Relaxed surfaces of ScTi3N4 (Cmmm)

Miller indices refer to the conventional cell with roughly a = 6.1 Å, b = 8.6 Å, c = 3.0 Å. A slab's termination, or an adsorbate's site, needn't be the most stable one. Unless it was free, the lattice is the bulk crystal's, which may come from another functional.

A (201) slab with S added as an adsorbate (N16SSc4Ti12), relaxed in r2SCAN with the first 16 atoms held:
33
Lattice="6.068 0 0 0.0034 6.068 0 0 0 21.4122" pbc="T T F"
Sc 1.506 1.506 6.201
N 3.068 3.066 6.209
N 6.026 6.023 6.189
N 6.034 3.063 6.25
N 3.067 6.033 6.25
Ti 4.53 1.538 6.404
Ti 1.541 4.529 6.404
Ti 4.557 4.554 6.382
N 1.54 1.539 8.349
N 4.533 4.53 8.31
Sc 0.012 0.012 8.41
N 4.533 1.541 8.356
Ti 3.021 3.02 8.402
N 1.544 4.532 8.356
Ti 3.003 0.04 8.457
Ti 0.041 3.003 8.457
Ti 1.536 1.562 10.518
Ti 4.537 1.595 10.496
Ti 1.54 4.486 10.505
Sc 4.553 4.514 10.544
N 0.016 0.032 10.6
N 3.029 0.031 10.557
N 0.028 3.017 10.579
N 3.014 3.014 10.585
Ti 0.027 0.03 12.541
Ti 3.04 0.029 12.5
N 1.514 4.672 12.53
N 1.508 1.427 12.554
N 4.566 1.511 12.674
N 4.57 4.617 12.747
Ti 0.011 3.058 12.91
Sc 2.961 3.058 12.973
S 0.961 3.053 14.913
